Relaxed structures from a DFT study of PdP2 (C2/c)

They can include metastable forms and reference structures, such as a clean host or a free molecule. Learned potentials proposed many of the starting structures, and made any amorphous part.

A crystal (PdP2), relaxed in rev-vdW-DF2:
{"group": "C2/c", "cell": {"a": 6.854, "b": 5.898, "c": 5.911, "beta": 121.97}, "sites": [["P", "8f", 0.1889, 0.123, 0.835], ["Pd", "4d", 0.25, 0.25, 0.5]]}
